Relaxed surfaces of NiBe3 (Pm-3m)

Miller indices refer to the conventional cell with roughly a = 3.2 Å. A slab's termination, or an adsorbate's site, needn't be the most stable one. Unless it was free, the lattice is the bulk crystal's, which may come from another functional.

A (111) slab (21 Be and 7 Ni atoms), relaxed in r2SCAN:
28
Lattice="4.5606 0 0 2.2803 3.9496 0 0 0 25.1511" pbc="T T F"
Be 2.28 0.038 6.922
Be 1.173 1.956 6.922
Be 3.388 1.956 6.922
Ni 0 0 7.173
Ni 4.561 2.633 8.71
Be 1.153 0.665 8.897
Be 3.408 0.665 8.897
Be 2.28 2.619 8.897
Ni 2.28 1.317 10.734
Be 4.561 1.331 10.706
Be 3.433 3.284 10.706
Be 5.689 3.284 10.706
Ni 0 0 12.576
Be 2.28 0 12.576
Be 1.14 1.975 12.576
Be 3.42 1.975 12.576
Be 1.152 0.665 14.445
Be 3.408 0.665 14.445
Be 2.28 2.619 14.445
Ni 4.561 2.633 14.417
Be 4.561 1.331 16.254
Be 3.433 3.284 16.254
Be 5.688 3.284 16.254
Ni 2.28 1.317 16.441
Ni 0 0 17.978
Be 3.453 1.994 18.23
Be 5.668 1.994 18.23
Be 4.561 3.912 18.23

A (100) slab (15 Be and 5 Ni atoms), relaxed in r2SCAN with the first 8 atoms held:
20
Lattice="3.2248 0 0 0 3.2248 0 0 0 28.4917" pbc="T T F"
Ni 0 0 11.827
Be 1.612 1.612 11.827
Be 1.612 0 13.44
Be 0 1.612 13.44
Ni 0 0 15.052
Be 1.612 1.612 15.052
Be 1.612 0 16.664
Be 0 1.612 16.664
Be 1.612 0 7.09
Be 0 1.612 7.09
Ni 0 0 8.618
Be 1.612 1.612 8.588
Be 1.612 0 10.222
Be 0 1.612 10.222
Ni 0 0 18.278
Be 1.612 1.612 18.273
Be 1.612 0 19.883
Be 0 1.612 19.883
Ni 0 0 21.391
Be 1.612 1.612 21.46

A (221) slab (60 Be and 20 Ni atoms), relaxed in r2SCAN:
80
Lattice="4.5606 0 0 0 13.6818 0 0 0 24.7294" pbc="T T F"
Be 1.153 1.171 7.197
Be 3.408 1.171 7.197
Be 0 13.033 7.442
Be 2.28 5.997 7.534
Ni 0 5.937 7.696
Ni 2.28 12.981 7.766
Be 1.128 4.066 7.943
Be 3.433 4.066 7.943
Be 1.159 11.015 7.994
Be 3.401 11.015 7.994
Be 2.28 9.115 8.436
Ni 2.28 2.331 8.645
Be 0 2.309 8.684
Ni 0 9.125 8.665
Be 1.132 7.219 9.067
Be 3.428 7.219 9.067
Be 1.147 0.456 9.278
Be 3.414 0.456 9.278
Ni 0 12.211 9.529
Ni 2.28 5.28 9.606
Be 0 5.276 9.678
Be 2.28 12.188 9.763
Be 1.124 10.278 10.157
Be 3.437 10.278 10.157
Be 1.141 3.426 10.265
Be 3.419 3.426 10.265
Ni 2.28 8.395 10.605
Be 0 8.326 10.729
Be 2.28 1.58 10.826
Ni 0 1.541 10.889
Be 1.161 6.46 11.25
Be 3.4 6.46 11.25
Be 1.143 13.3 11.328
Be 3.417 13.3 11.328
Be 0 11.423 11.736
Ni 0 4.607 11.847
Ni 2.28 11.329 11.811
Be 2.28 4.582 11.867
Be 1.135 9.444 12.288
Be 3.425 9.444 12.288
Be 1.135 2.717 12.441
Be 3.425 2.717 12.441
Ni 2.28 0.832 12.918
Ni 0 7.554 12.882
Be 2.28 7.58 12.862
Be 0 0.738 12.993
Be 1.143 12.543 13.401
Be 3.417 12.543 13.401
Be 1.161 5.702 13.48
Be 3.4 5.702 13.48
Ni 0 10.621 13.84
Be 2.28 10.581 13.904
Be 0 3.836 14
Ni 2.28 3.767 14.124
Be 1.141 8.736 14.464
Be 3.419 8.736 14.464
Be 1.124 1.883 14.573
Be 3.437 1.883 14.573
Be 2.28 13.655 14.967
Be 0 6.885 15.051
Ni 2.28 6.882 15.123
Ni 0 13.632 15.2
Be 1.147 11.705 15.452
Be 3.414 11.705 15.452
Be 1.132 4.943 15.662
Be 3.428 4.943 15.662
Be 0 9.853 16.046
Ni 0 3.036 16.064
Ni 2.28 9.831 16.084
Be 2.28 3.047 16.294
Be 1.159 1.147 16.735
Be 3.401 1.147 16.735
Be 1.128 8.095 16.786
Be 3.433 8.095 16.786
Ni 0 6.224 17.034
Ni 2.28 12.862 16.964
Be 2.28 6.165 17.195
Be 0 12.81 17.287
Be 1.153 10.991 17.533
Be 3.408 10.991 17.533

A (110) slab (42 Be and 14 Ni atoms), relaxed in r2SCAN:
56
Lattice="4.5606 0 0 0 6.4496 0 0 0 29.9421" pbc="T T F"
Be 2.28 0 7.063
Ni 0 0 7.306
Be 1.135 1.742 8.078
Be 3.426 1.742 8.078
Be 1.135 4.708 8.078
Be 3.426 4.708 8.078
Ni 2.28 0 9.216
Be 0 0 9.336
Be 0 3.225 9.288
Ni 2.28 3.225 9.28
Be 1.152 1.616 10.405
Be 3.409 1.616 10.405
Be 1.152 4.834 10.405
Be 3.409 4.834 10.405
Be 2.28 0 11.53
Ni 0 0 11.554
Ni 0 3.225 11.563
Be 2.28 3.225 11.561
Be 1.141 1.609 12.695
Be 3.42 1.609 12.695
Be 1.141 4.84 12.695
Be 3.42 4.84 12.695
Be 0 0 13.831
Ni 2.28 0 13.828
Be 0 3.225 13.841
Ni 2.28 3.225 13.832
Be 1.14 1.612 14.971
Be 3.42 1.612 14.971
Be 1.14 4.837 14.971
Be 3.42 4.837 14.971
Ni 0 0 16.11
Be 2.28 0 16.101
Ni 0 3.225 16.114
Be 2.28 3.225 16.111
Be 1.139 1.616 17.247
Be 3.421 1.616 17.247
Be 1.139 4.834 17.247
Be 3.421 4.834 17.247
Be 0 0 18.381
Ni 2.28 0 18.379
Be 0 3.225 18.412
Ni 2.28 3.225 18.388
Be 1.129 1.609 19.537
Be 3.432 1.609 19.537
Be 1.129 4.841 19.537
Be 3.432 4.841 19.537
Be 2.28 3.225 20.606
Ni 0 0 20.662
Be 2.28 0 20.654
Ni 0 3.225 20.726
Be 1.145 1.483 21.864
Be 3.415 1.483 21.864
Be 1.145 4.967 21.864
Be 3.415 4.967 21.864
Ni 2.28 3.225 22.636
Be 0 3.225 22.879
